Relaxed structures from a DFT study of interstitial F at the metastable form of the coincidence interface of IrAl(110) with O-terminated α-quartz SiO2(0001)

They can include metastable forms and reference structures, such as a clean host or a free molecule. Learned potentials proposed many of the starting structures, and made any amorphous part.

A slab (Al63FIr63O72Si30), relaxed in r2SCAN with the first 38 atoms held:
229
Lattice="0 8.4671 0 -14.9678 0 0 0 0 36.99" pbc="T T F"
Si -12.256 1.557 15.006
Si -9.775 5.786 15.06
Si -14.774 5.717 15.226
Si -7.332 1.705 15.258
Si -2.222 1.683 15.301
Si -4.748 5.97 15.283
O -13.635 0.93 15.491
O -1.036 4.882 15.821
O -11.019 5.281 15.92
O -5.954 1.797 16.132
O -8.52 5.962 16.1
O -3.39 6.124 16.163
O -8.517 1.455 16.341
O -11.308 1.643 16.339
O -3.344 1.231 16.429
O -0.981 1.627 16.401
O -5.862 5.511 16.428
O -13.757 5.891 16.5
Al -14.227 0.885 17.113
Al -2.142 5.131 17.144
Al -4.931 0.855 17.307
Al -7.631 5.021 17.32
Al -10.831 0.613 17.726
Al -10.921 5.033 17.654
Al -1.972 0.691 17.846
Al -7.91 0.736 17.88
Al -13.835 4.81 17.919
Ir -12.252 2.88 18.032
Al -4.904 4.964 17.968
Ir -9.26 7.102 18.038
Ir -6.34 2.924 18.108
Ir -0.523 2.973 18.095
Ir -9.247 3.054 18.079
Ir -3.344 3.057 18.126
Ir -12.515 7.248 18.087
Ir -3.443 7.165 18.106
Ir -0.326 7.245 18.101
Ir -6.288 7.28 18.102
O -8.824 2.951 6.51
O -11.391 7.23 6.537
O -6.109 7.229 6.505
O -13.98 2.891 6.641
O -3.601 3.05 6.626
O -1.386 7.3 6.617
O -4.641 2.225 7.545
O -7.114 6.48 7.524
O -9.699 2.215 7.65
O -12.211 6.388 7.644
O -2.298 6.427 7.622
O -14.849 2.109 7.753
Si -8.728 3.462 8.041
Si -11.303 7.661 8.094
Si -6.168 7.693 8.051
Si -13.899 3.358 8.188
Si -3.752 3.423 8.191
Si -1.387 7.647 8.196
O -6.807 0.612 8.501
O -9.347 4.846 8.515
O -12.012 0.504 8.653
O -14.559 4.717 8.693
O -4.458 4.764 8.686
O -2.091 0.482 8.783
O -7.455 3.127 8.977
O -9.992 7.358 8.988
O -12.623 3.03 9.116
O -5.001 7.322 9.103
O -0.148 7.265 9.154
O -2.62 3.027 9.272
Si -6.961 1.736 9.64
Si -9.465 5.978 9.654
Si -12.07 1.657 9.776
Si -14.562 5.889 9.799
Si -4.509 5.94 9.781
Si -2.112 1.628 9.911
O -10.602 1.929 10.39
O -5.555 2.004 10.402
O -13.076 6.161 10.365
O -8.032 6.236 10.365
O -3.052 6.181 10.44
O -0.649 1.857 10.548
O -8.052 1.227 10.714
O -10.537 5.474 10.754
O -13.091 1.183 10.944
O -0.585 5.445 11.011
O -5.547 5.53 10.954
O -3.145 1.179 11.082
Si -9.483 1.392 11.43
Si -11.975 5.678 11.452
Si -7.042 5.705 11.532
Si -4.63 1.499 11.631
Si -2.053 5.718 11.626
Si -14.514 1.446 11.661
O -9.9 8.417 12.017
O -12.43 4.272 12.09
O -7.538 4.275 12.092
O -5.273 0.187 12.311
O -2.616 4.385 12.345
O -0.011 0.11 12.44
O -9.352 2.455 12.637
O -11.879 6.803 12.603
O -14.397 2.656 12.722
O -1.996 6.887 12.736
O -4.546 2.647 12.767
O -7.025 6.762 12.762
Si -10.857 7.893 13.215
Si -13.339 3.732 13.31
Si -8.476 3.652 13.254
Si -6.181 7.951 13.445
Si -3.586 3.739 13.457
Si -1.027 7.922 13.506
O -11.646 0.685 13.802
O -9.444 4.783 13.837
O -14.135 4.962 13.961
O -7.189 0.519 14.159
O -1.986 0.582 14.168
O -4.54 4.839 14.159
O -12.413 3.055 14.429
O -9.993 7.245 14.399
O -7.552 3.095 14.464
O -2.669 3.043 14.601
O -5.19 7.351 14.59
O -0.247 7.177 14.693
Ir -9.373 0.669 20.043
Al -13.836 2.767 19.976
Al -10.837 2.795 20.019
Ir -12.36 4.906 20.044
Al -10.863 7.02 19.957
Al -1.871 7.023 20.029
Ir -12.339 0.677 20.073
Ir -6.376 0.692 20.109
Ir -3.385 0.684 20.087
Ir -0.4 0.716 20.094
Al -7.858 2.806 20.062
Al -4.867 2.783 20.083
Al -1.898 2.816 20.118
Ir -9.375 4.923 20.07
Ir -6.38 4.919 20.093
Ir -3.37 4.939 20.136
Ir -0.377 4.911 20.078
Al -13.872 7.045 20.097
Al -7.859 7.014 20.053
Al -4.875 7.046 20.111
Al -13.842 0.693 22.131
Al -10.875 0.682 22.124
Al -7.876 0.683 22.138
Al -1.89 0.69 22.144
Al -13.862 4.912 22.119
Al -10.852 4.918 22.114
Al -7.889 4.921 22.139
Al -4.876 0.686 22.169
Ir -12.358 2.803 22.163
Ir -9.369 2.783 22.169
Ir -6.373 2.8 22.207
Ir -3.389 2.8 22.219
Ir -0.376 2.792 22.203
Al -4.881 4.922 22.154
Al -1.867 4.921 22.167
Ir -12.352 7.015 22.164
Ir -9.377 7.041 22.169
Ir -6.382 7.027 22.201
Ir -3.37 7.033 22.218
Ir -0.393 7.043 22.189
Ir -12.353 4.904 24.242
Ir -12.354 0.676 24.252
Ir -9.373 0.676 24.264
Ir -6.384 0.67 24.279
Ir -3.379 0.675 24.294
Ir -0.378 0.674 24.28
Al -13.851 2.794 24.304
Al -10.86 2.79 24.284
Al -7.872 2.794 24.278
Al -4.882 2.792 24.343
Al -1.878 2.793 24.306
Ir -9.372 4.91 24.25
Ir -6.381 4.914 24.279
Ir -3.381 4.907 24.286
Ir -0.376 4.912 24.275
Al -13.851 7.029 24.264
Al -10.865 7.033 24.282
Al -7.893 7.033 24.294
Al -4.88 7.031 24.299
Al -1.866 7.03 24.326
Ir -12.377 7.044 26.337
Al -13.846 0.695 26.398
Al -10.855 0.684 26.432
Al -7.879 0.673 26.431
Al -4.927 0.693 26.408
Al -1.85 0.671 26.398
Ir -12.337 2.779 26.352
Ir -9.335 2.79 26.352
Ir -6.414 2.795 26.396
Ir -3.361 2.786 26.422
Ir -0.402 2.811 26.401
Al -13.809 4.899 26.382
Al -10.873 4.912 26.375
Al -7.892 4.928 26.389
Al -4.885 4.906 26.39
Al -1.89 4.926 26.392
Ir -9.393 7.042 26.362
Ir -6.381 7.041 26.376
Ir -3.393 7.042 26.373
Ir -0.328 7.016 26.396
Ir -3.418 0.611 28.422
Ir -12.367 4.762 28.438
Ir -0.35 4.939 28.417
Ir -9.369 5.023 28.407
Ir -6.422 4.956 28.412
Ir -3.372 5.001 28.432
Ir -9.404 0.572 28.512
Ir -6.347 0.649 28.542
Ir -0.388 0.64 28.451
Ir -12.321 0.822 28.493
Al -13.932 2.756 28.616
Al -10.683 2.851 28.59
Al -4.894 2.877 28.564
Al -11.045 6.964 28.578
Al -4.917 6.966 28.578
Al -1.827 7.032 28.552
Al -7.871 7.067 28.642
Ir -7.938 2.75 28.837
Ir -1.897 2.786 28.838
Ir -13.739 7.094 28.806
Al -10.873 0.655 30.43
Al -1.964 0.983 30.41
Al -7.914 4.553 30.356
Al -1.893 4.604 30.367
Al -13.772 5.352 30.396
Al -4.847 0.637 30.485
F -10.895 0.651 32.077

A slab (Al63FIr63O72Si30), relaxed in r2SCAN with the first 38 atoms held:
229
Lattice="0 8.4671 0 -14.9678 0 0 0 0 36.99" pbc="T T F"
Si -12.256 1.557 15.006
Si -9.775 5.786 15.06
Si -14.774 5.717 15.226
Si -7.332 1.705 15.258
Si -2.222 1.683 15.301
Si -4.748 5.97 15.283
O -13.635 0.93 15.491
O -1.036 4.882 15.821
O -11.019 5.281 15.92
O -5.954 1.797 16.132
O -8.52 5.962 16.1
O -3.39 6.124 16.163
O -8.517 1.455 16.341
O -11.308 1.643 16.339
O -3.344 1.231 16.429
O -0.981 1.627 16.401
O -5.862 5.511 16.428
O -13.757 5.891 16.5
Al -14.227 0.885 17.113
Al -2.142 5.131 17.144
Al -4.931 0.855 17.307
Al -7.631 5.021 17.32
Al -10.831 0.613 17.726
Al -10.921 5.033 17.654
Al -1.972 0.691 17.846
Al -7.91 0.736 17.88
Al -13.835 4.81 17.919
Ir -12.252 2.88 18.032
Al -4.904 4.964 17.968
Ir -9.26 7.102 18.038
Ir -6.34 2.924 18.108
Ir -0.523 2.973 18.095
Ir -9.247 3.054 18.079
Ir -3.344 3.057 18.126
Ir -12.515 7.248 18.087
Ir -3.443 7.165 18.106
Ir -0.326 7.245 18.101
Ir -6.288 7.28 18.102
O -8.827 2.951 6.51
O -11.396 7.232 6.537
O -6.115 7.232 6.505
O -13.983 2.896 6.642
O -3.61 3.05 6.626
O -1.39 7.303 6.617
O -7.118 6.482 7.527
O -4.648 2.228 7.551
O -12.218 6.391 7.644
O -2.302 6.431 7.623
O -9.702 2.216 7.651
O -14.853 2.112 7.752
Si -8.73 3.463 8.04
Si -11.308 7.663 8.093
Si -6.172 7.697 8.052
Si -13.904 3.36 8.189
Si -3.756 3.427 8.191
Si -1.39 7.65 8.197
O -6.812 0.614 8.503
O -9.35 4.848 8.514
O -12.015 0.507 8.651
O -14.563 4.719 8.696
O -4.457 4.769 8.686
O -2.093 0.486 8.784
O -7.457 3.13 8.976
O -9.997 7.359 8.987
O -12.627 3.031 9.117
O -5.003 7.327 9.101
O -0.151 7.268 9.154
O -2.621 3.031 9.27
Si -6.964 1.739 9.641
Si -9.47 5.979 9.653
Si -12.075 1.658 9.776
Si -14.566 5.892 9.801
Si -4.512 5.945 9.781
Si -2.114 1.632 9.911
O -10.607 1.93 10.392
O -5.559 2.007 10.403
O -13.082 6.164 10.368
O -8.039 6.238 10.367
O -3.057 6.189 10.443
O -0.652 1.864 10.549
O -8.056 1.232 10.715
O -10.543 5.473 10.752
O -13.097 1.182 10.943
O -0.591 5.448 11.012
O -5.553 5.533 10.951
O -3.149 1.184 11.081
Si -9.488 1.393 11.431
Si -11.98 5.677 11.452
Si -7.047 5.705 11.532
Si -4.633 1.499 11.631
Si -2.059 5.718 11.628
Si -14.519 1.444 11.66
O -9.904 8.417 12.016
O -12.436 4.27 12.088
O -7.542 4.275 12.09
O -5.276 0.184 12.307
O -2.625 4.381 12.339
O -0.021 0.106 12.432
O -9.357 2.455 12.639
O -11.88 6.8 12.606
O -14.398 2.649 12.727
O -2.001 6.879 12.746
O -4.551 2.642 12.773
O -7.028 6.761 12.763
Si -10.859 7.892 13.215
Si -13.341 3.73 13.311
Si -8.478 3.651 13.254
Si -6.183 7.949 13.444
Si -3.589 3.736 13.457
Si -1.029 7.919 13.506
O -11.648 0.683 13.802
O -9.444 4.783 13.838
O -14.138 4.959 13.962
O -7.188 0.519 14.159
O -1.986 0.581 14.169
O -4.54 4.838 14.16
O -12.412 3.055 14.429
O -9.993 7.245 14.399
O -7.553 3.094 14.463
O -2.668 3.042 14.598
O -5.19 7.35 14.588
O -0.244 7.177 14.692
Ir -9.373 0.67 20.044
Al -13.835 2.769 19.976
Al -10.837 2.795 20.019
Ir -12.361 4.908 20.038
Al -10.864 7.022 19.957
Al -1.872 7.028 20.03
Ir -12.338 0.679 20.07
Ir -6.377 0.694 20.112
Ir -3.385 0.688 20.09
Ir -0.401 0.719 20.094
Al -7.858 2.807 20.063
Al -4.868 2.786 20.086
Al -1.899 2.819 20.119
Ir -9.375 4.924 20.067
Ir -6.379 4.922 20.092
Ir -3.369 4.943 20.135
Ir -0.379 4.915 20.076
Al -13.872 7.048 20.097
Al -7.859 7.018 20.054
Al -4.875 7.051 20.112
Al -13.84 0.697 22.134
Al -10.876 0.682 22.131
Al -7.882 0.686 22.148
Al -13.861 4.915 22.117
Al -10.854 4.92 22.109
Al -7.89 4.922 22.135
Al -4.879 0.693 22.176
Al -1.887 0.699 22.15
Ir -12.358 2.8 22.155
Ir -9.37 2.784 22.169
Ir -6.374 2.803 22.208
Ir -3.388 2.807 22.221
Ir -0.377 2.799 22.199
Al -4.876 4.928 22.154
Al -1.867 4.928 22.169
Ir -12.353 7.021 22.154
Ir -9.377 7.041 22.168
Ir -6.382 7.032 22.198
Ir -3.368 7.041 22.22
Ir -0.395 7.05 22.189
Ir -12.352 4.908 24.211
Ir -9.368 4.907 24.245
Ir -12.359 0.669 24.258
Ir -9.382 0.672 24.282
Ir -6.389 0.677 24.282
Ir -3.375 0.688 24.298
Ir -0.372 0.691 24.283
Al -13.85 2.801 24.296
Al -10.857 2.784 24.28
Al -7.881 2.787 24.286
Al -4.878 2.8 24.345
Al -1.877 2.808 24.312
Ir -6.378 4.918 24.266
Ir -3.375 4.924 24.294
Ir -0.378 4.922 24.274
Al -13.848 7.032 24.261
Al -10.874 7.034 24.276
Al -7.894 7.043 24.287
Al -4.881 7.043 24.297
Al -1.86 7.044 24.336
Ir -12.34 2.812 26.283
Al -7.868 4.925 26.343
Ir -12.38 6.968 26.317
Al -13.816 0.667 26.44
Al -4.93 0.707 26.403
Al -1.834 0.69 26.405
Ir -9.336 2.768 26.367
Ir -6.411 2.789 26.389
Ir -3.355 2.815 26.425
Ir -0.399 2.836 26.398
Al -13.846 4.899 26.402
Al -10.861 4.872 26.368
Al -4.89 4.919 26.374
Al -1.865 4.949 26.431
Ir -9.402 7.035 26.356
Ir -0.332 7.04 26.382
Ir -6.389 7.054 26.366
Ir -3.399 7.07 26.377
Al -10.931 0.68 26.507
Al -7.913 0.671 26.478
Ir -3.414 0.688 28.415
Ir -12.391 4.673 28.428
Ir -9.27 4.965 28.355
Ir -6.414 4.964 28.391
Ir -3.399 5.031 28.423
Ir -6.334 0.633 28.549
Ir -0.394 0.657 28.479
Ir -0.322 5.159 28.541
Al -10.908 6.774 28.458
Al -1.881 7.114 28.541
Ir -9.516 0.557 28.563
Ir -12.57 1.358 28.565
Al -4.928 2.901 28.556
Al -4.923 6.992 28.57
Al -7.883 7.078 28.622
Al -10.555 2.877 28.747
Al -14.309 2.954 28.844
Ir -7.91 2.707 28.882
Ir -1.892 2.867 28.873
Ir -13.316 7.341 28.96
Al -11.414 0.095 30.166
Al -1.944 4.732 30.346
Al -1.973 1.023 30.412
Al -7.857 4.529 30.359
Al -13.585 5.495 30.439
Al -4.834 0.666 30.488
F -13.7 5.151 32.059

A slab (Al63Ir63O72Si30), relaxed in r2SCAN with the first 38 atoms held:
228
Lattice="0 8.4671 0 -14.9678 0 0 0 0 36.99" pbc="T T F"
Si -12.256 1.557 15.006
Si -9.775 5.786 15.06
Si -14.774 5.717 15.226
Si -7.332 1.705 15.258
Si -2.222 1.683 15.301
Si -4.748 5.97 15.283
O -13.635 0.93 15.491
O -1.036 4.882 15.821
O -11.019 5.281 15.92
O -5.954 1.797 16.132
O -8.52 5.962 16.1
O -3.39 6.124 16.163
O -8.517 1.455 16.341
O -11.308 1.643 16.339
O -3.344 1.231 16.429
O -0.981 1.627 16.401
O -5.862 5.511 16.428
O -13.757 5.891 16.5
Al -14.227 0.885 17.113
Al -2.142 5.131 17.144
Al -4.931 0.855 17.307
Al -7.631 5.021 17.32
Al -10.831 0.613 17.726
Al -10.921 5.033 17.654
Al -1.972 0.691 17.846
Al -7.91 0.736 17.88
Al -13.835 4.81 17.919
Ir -12.252 2.88 18.032
Al -4.904 4.964 17.968
Ir -9.26 7.102 18.038
Ir -6.34 2.924 18.108
Ir -0.523 2.973 18.095
Ir -9.247 3.054 18.079
Ir -3.344 3.057 18.126
Ir -12.515 7.248 18.087
Ir -3.443 7.165 18.106
Ir -0.326 7.245 18.101
Ir -6.288 7.28 18.102
O -8.825 2.951 6.511
O -11.391 7.23 6.538
O -6.107 7.229 6.506
O -13.981 2.894 6.643
O -3.601 3.052 6.627
O -1.384 7.302 6.618
O -4.643 2.229 7.546
O -7.115 6.483 7.525
O -12.214 6.39 7.646
O -2.3 6.431 7.622
O -9.702 2.217 7.652
O -14.851 2.111 7.753
Si -8.729 3.464 8.042
Si -11.305 7.662 8.094
Si -6.168 7.696 8.052
Si -13.902 3.36 8.19
Si -3.753 3.427 8.191
Si -1.388 7.649 8.197
O -6.805 0.617 8.499
O -9.347 4.85 8.514
O -12.013 0.507 8.65
O -14.562 4.719 8.695
O -4.459 4.767 8.686
O -2.091 0.486 8.782
O -7.458 3.129 8.979
O -9.995 7.36 8.991
O -12.626 3.031 9.118
O -5.002 7.326 9.105
O -0.15 7.267 9.157
O -2.622 3.03 9.273
Si -6.963 1.738 9.64
Si -9.467 5.979 9.655
Si -12.073 1.657 9.776
Si -14.564 5.891 9.801
Si -4.51 5.943 9.782
Si -2.114 1.631 9.911
O -10.606 1.93 10.393
O -5.558 2.006 10.404
O -13.078 6.161 10.367
O -8.034 6.237 10.366
O -3.053 6.183 10.441
O -0.652 1.861 10.55
O -8.055 1.225 10.71
O -10.538 5.472 10.754
O -13.095 1.18 10.942
O -0.587 5.446 11.013
O -5.548 5.532 10.954
O -3.148 1.18 11.081
Si -9.485 1.391 11.43
Si -11.977 5.677 11.452
Si -7.044 5.705 11.533
Si -4.632 1.499 11.632
Si -2.055 5.718 11.627
Si -14.516 1.445 11.661
O -9.901 8.417 12.017
O -12.432 4.271 12.09
O -7.539 4.275 12.092
O -5.274 0.185 12.31
O -2.619 4.383 12.343
O -0.015 0.109 12.437
O -9.351 2.455 12.636
O -11.879 6.802 12.604
O -14.396 2.653 12.725
O -1.999 6.884 12.74
O -4.547 2.645 12.77
O -7.026 6.761 12.763
Si -10.858 7.892 13.215
Si -13.339 3.731 13.311
Si -8.476 3.652 13.254
Si -6.182 7.95 13.446
Si -3.587 3.738 13.457
Si -1.028 7.921 13.506
O -11.646 0.684 13.802
O -9.444 4.783 13.837
O -14.136 4.961 13.961
O -7.189 0.519 14.159
O -1.987 0.582 14.169
O -4.54 4.838 14.159
O -12.412 3.056 14.43
O -9.993 7.245 14.4
O -7.552 3.095 14.465
O -2.668 3.043 14.6
O -5.19 7.351 14.59
O -0.246 7.177 14.693
Ir -9.373 0.671 20.044
Al -13.836 2.77 19.976
Al -10.836 2.796 20.019
Ir -12.361 4.908 20.04
Al -10.863 7.023 19.956
Al -1.872 7.028 20.03
Ir -12.338 0.68 20.07
Ir -6.377 0.695 20.111
Ir -3.384 0.689 20.089
Ir -0.4 0.719 20.095
Al -7.858 2.808 20.062
Al -4.868 2.787 20.085
Al -1.898 2.82 20.118
Ir -9.375 4.925 20.067
Ir -6.379 4.923 20.09
Ir -3.368 4.943 20.135
Ir -0.378 4.915 20.077
Al -13.872 7.049 20.097
Al -7.859 7.018 20.053
Al -4.874 7.052 20.111
Al -13.839 0.697 22.134
Al -10.876 0.683 22.131
Al -7.881 0.687 22.145
Al -1.887 0.7 22.149
Al -13.861 4.916 22.118
Al -10.854 4.921 22.11
Al -7.889 4.923 22.133
Al -4.877 0.694 22.173
Ir -12.357 2.801 22.157
Ir -9.37 2.784 22.169
Ir -6.374 2.804 22.206
Ir -3.387 2.808 22.22
Ir -0.376 2.8 22.2
Al -4.876 4.929 22.151
Al -1.866 4.929 22.169
Ir -12.353 7.023 22.155
Ir -9.377 7.042 22.167
Ir -6.381 7.033 22.196
Ir -3.367 7.042 22.218
Ir -0.393 7.051 22.19
Ir -12.351 4.911 24.215
Ir -9.367 4.909 24.244
Ir -12.358 0.669 24.262
Ir -9.381 0.674 24.28
Ir -6.389 0.678 24.279
Ir -3.374 0.688 24.295
Ir -0.37 0.691 24.284
Al -13.851 2.803 24.298
Al -10.855 2.787 24.28
Al -7.88 2.789 24.284
Al -4.878 2.801 24.342
Al -1.878 2.809 24.311
Ir -6.377 4.919 24.263
Ir -3.375 4.925 24.289
Ir -0.375 4.924 24.277
Al -13.849 7.033 24.263
Al -10.871 7.034 24.275
Al -7.892 7.044 24.284
Al -4.88 7.044 24.293
Al -1.858 7.046 24.336
Ir -12.34 2.812 26.286
Al -7.867 4.927 26.341
Ir -12.381 6.978 26.326
Al -13.82 0.671 26.441
Al -4.932 0.707 26.399
Al -1.838 0.69 26.404
Ir -9.335 2.771 26.367
Ir -6.411 2.791 26.387
Ir -3.358 2.814 26.42
Ir -0.4 2.831 26.4
Al -13.839 4.899 26.408
Al -10.861 4.877 26.367
Al -4.888 4.92 26.373
Al -1.873 4.949 26.42
Ir -9.4 7.036 26.354
Ir -0.33 7.042 26.39
Ir -6.387 7.054 26.362
Ir -3.4 7.07 26.373
Al -10.922 0.684 26.504
Al -7.908 0.672 26.473
Ir -3.421 0.689 28.409
Ir -12.374 4.658 28.445
Ir -9.269 4.963 28.354
Ir -6.414 4.964 28.388
Ir -3.395 5.031 28.423
Ir -6.332 0.632 28.547
Ir -0.4 0.652 28.48
Ir -0.345 5.151 28.514
Al -10.9 6.778 28.453
Al -1.9 7.116 28.54
Ir -9.503 0.551 28.558
Ir -12.564 1.359 28.562
Al -4.927 2.902 28.556
Al -4.922 6.989 28.57
Al -7.876 7.074 28.619
Al -14.314 2.945 28.846
Al -10.533 2.863 28.752
Ir -7.904 2.705 28.89
Ir -1.893 2.861 28.878
Ir -13.323 7.337 28.941
Al -11.391 0.112 30.16
Al -1.992 1.009 30.414
Al -7.853 4.532 30.359
Al -1.961 4.714 30.362
Al -13.632 5.494 30.373
Al -4.834 0.664 30.494

A slab (Al63FIr63O72Si30), relaxed in r2SCAN with the first 38 atoms held:
229
Lattice="0 8.4671 0 -14.9678 0 0 0 0 36.99" pbc="T T F"
Si -12.256 1.557 15.006
Si -9.775 5.786 15.06
Si -14.774 5.717 15.226
Si -7.332 1.705 15.258
Si -2.222 1.683 15.301
Si -4.748 5.97 15.283
O -13.635 0.93 15.491
O -1.036 4.882 15.821
O -11.019 5.281 15.92
O -5.954 1.797 16.132
O -8.52 5.962 16.1
O -3.39 6.124 16.163
O -8.517 1.455 16.341
O -11.308 1.643 16.339
O -3.344 1.231 16.429
O -0.981 1.627 16.401
O -5.862 5.511 16.428
O -13.757 5.891 16.5
Al -14.227 0.885 17.113
Al -2.142 5.131 17.144
Al -4.931 0.855 17.307
Al -7.631 5.021 17.32
Al -10.831 0.613 17.726
Al -10.921 5.033 17.654
Al -1.972 0.691 17.846
Al -7.91 0.736 17.88
Al -13.835 4.81 17.919
Ir -12.252 2.88 18.032
Al -4.904 4.964 17.968
Ir -9.26 7.102 18.038
Ir -6.34 2.924 18.108
Ir -0.523 2.973 18.095
Ir -9.247 3.054 18.079
Ir -3.344 3.057 18.126
Ir -12.515 7.248 18.087
Ir -3.443 7.165 18.106
Ir -0.326 7.245 18.101
Ir -6.288 7.28 18.102
O -11.389 7.241 6.548
O -6.023 7.364 6.492
O -3.589 3.039 6.634
F -7.715 3.849 6.557
O -1.362 7.322 6.625
O -13.978 2.882 6.657
O -10.093 2.988 6.939
O -7.077 6.608 7.431
O -4.637 2.222 7.546
O -12.225 6.409 7.642
O -2.283 6.447 7.618
O -9.422 2.011 7.735
O -14.852 2.113 7.773
Si -8.618 3.531 7.795
Si -11.289 7.657 8.11
Si -6.133 7.777 8.053
Si -13.893 3.359 8.2
Si -3.767 3.434 8.192
Si -1.375 7.662 8.205
O -6.787 0.671 8.531
O -9.306 4.835 8.487
O -11.989 0.512 8.66
O -14.552 4.722 8.699
O -4.459 4.786 8.672
O -2.086 0.493 8.794
O -7.487 3.173 8.983
O -9.991 7.334 9.007
O -12.626 3.027 9.137
O -4.999 7.344 9.119
O -0.145 7.272 9.172
O -2.64 3.04 9.283
Si -6.986 1.818 9.648
Si -9.447 5.929 9.626
Si -12.073 1.651 9.793
Si -14.555 5.893 9.806
Si -4.513 5.952 9.778
Si -2.13 1.642 9.918
O -5.575 2.057 10.434
O -13.071 6.159 10.377
O -8.034 6.23 10.375
O -3.051 6.181 10.44
O -10.636 1.927 10.457
O -0.675 1.878 10.573
O -8.052 1.248 10.729
O -10.526 5.438 10.74
O -13.121 1.163 10.936
O -0.582 5.446 11.019
O -5.538 5.536 10.96
O -3.167 1.185 11.083
Si -9.477 1.4 11.447
Si -11.953 5.665 11.442
Si -7.04 5.7 11.527
Si -4.649 1.511 11.634
Si -2.055 5.712 11.622
Si -14.529 1.445 11.663
O -9.87 8.42 12.047
O -12.426 4.269 12.098
O -7.518 4.271 12.111
O -5.282 0.191 12.314
O -2.618 4.377 12.345
O -0.029 0.11 12.445
O -11.849 6.789 12.6
O -9.345 2.452 12.67
O -14.39 2.646 12.738
O -4.543 2.631 12.803
O -7.021 6.75 12.772
O -2.003 6.87 12.751
Si -10.846 7.891 13.217
Si -13.335 3.73 13.31
Si -8.466 3.654 13.26
Si -6.185 7.947 13.442
Si -3.582 3.734 13.46
Si -1.037 7.914 13.508
O -11.652 0.676 13.809
O -9.435 4.788 13.844
O -14.133 4.959 13.969
O -7.19 0.513 14.172
O -1.996 0.572 14.181
O -4.533 4.834 14.171
O -12.414 3.059 14.444
O -10.001 7.252 14.426
O -7.55 3.105 14.487
O -2.658 3.05 14.613
O -5.193 7.352 14.599
O -0.253 7.178 14.704
Ir -9.375 0.671 20.045
Al -13.836 2.77 19.976
Al -10.836 2.798 20.019
Ir -12.359 4.908 20.045
Al -10.863 7.023 19.957
Al -1.871 7.026 20.028
Ir -12.338 0.68 20.075
Ir -6.378 0.694 20.109
Ir -3.385 0.686 20.086
Ir -0.399 0.719 20.092
Al -7.86 2.809 20.061
Al -4.868 2.786 20.081
Al -1.899 2.819 20.116
Ir -9.377 4.925 20.072
Ir -6.382 4.921 20.092
Ir -3.37 4.942 20.133
Ir -0.376 4.913 20.077
Al -13.871 7.048 20.096
Al -7.859 7.017 20.053
Al -4.877 7.049 20.11
Al -13.841 0.696 22.132
Al -10.876 0.685 22.128
Al -7.877 0.687 22.139
Al -1.89 0.694 22.141
Al -13.862 4.915 22.119
Al -10.852 4.922 22.117
Al -7.891 4.925 22.14
Al -4.877 0.69 22.166
Ir -12.357 2.807 22.166
Ir -9.37 2.787 22.173
Ir -6.375 2.803 22.206
Ir -3.389 2.804 22.215
Ir -0.375 2.796 22.201
Al -4.882 4.926 22.15
Al -1.866 4.925 22.163
Ir -12.351 7.018 22.167
Ir -9.378 7.044 22.173
Ir -6.384 7.031 22.2
Ir -3.371 7.037 22.214
Ir -0.392 7.047 22.187
Ir -12.352 4.908 24.248
Ir -12.354 0.679 24.259
Ir -9.373 0.681 24.272
Ir -6.385 0.675 24.277
Ir -3.38 0.68 24.288
Ir -0.378 0.678 24.276
Al -13.85 2.797 24.305
Al -10.862 2.794 24.289
Al -7.871 2.798 24.279
Al -4.881 2.797 24.338
Al -1.879 2.798 24.3
Ir -9.373 4.915 24.258
Ir -6.383 4.92 24.276
Ir -3.381 4.912 24.28
Ir -0.375 4.916 24.272
Al -13.852 7.033 24.263
Al -10.864 7.038 24.287
Al -7.894 7.039 24.296
Al -4.88 7.036 24.294
Al -1.867 7.034 24.319
Ir -12.379 7.048 26.342
Al -13.852 0.698 26.4
Al -10.857 0.69 26.447
Al -7.873 0.681 26.432
Al -4.926 0.699 26.403
Al -1.851 0.676 26.39
Ir -12.338 2.781 26.362
Ir -9.332 2.797 26.358
Ir -6.408 2.802 26.39
Ir -3.359 2.792 26.415
Ir -0.404 2.817 26.396
Al -13.812 4.905 26.384
Al -10.874 4.917 26.381
Al -7.888 4.934 26.392
Al -4.881 4.912 26.383
Al -1.893 4.931 26.386
Ir -6.38 7.046 26.373
Ir -3.394 7.047 26.364
Ir -0.334 7.022 26.388
Ir -9.393 7.052 26.374
Ir -3.414 0.619 28.412
Ir -0.399 0.643 28.45
Ir -12.373 4.761 28.445
Ir -9.366 5.033 28.413
Ir -6.409 4.959 28.41
Ir -3.372 5.007 28.427
Ir -0.358 4.951 28.413
Ir -9.376 0.567 28.526
Ir -6.339 0.655 28.541
Ir -12.35 0.847 28.509
Al -1.837 7.04 28.547
Al -13.97 2.774 28.618
Al -10.676 2.863 28.584
Al -4.883 2.878 28.56
Al -11.054 6.963 28.574
Al -4.908 6.976 28.575
Al -7.844 7.061 28.636
Ir -7.931 2.76 28.829
Ir -1.9 2.794 28.842
Ir -13.742 7.1 28.796
Al -10.874 0.665 30.406
Al -1.987 0.99 30.418
Al -7.896 4.561 30.356
Al -1.896 4.616 30.368
Al -13.792 5.364 30.398
Al -4.829 0.649 30.492
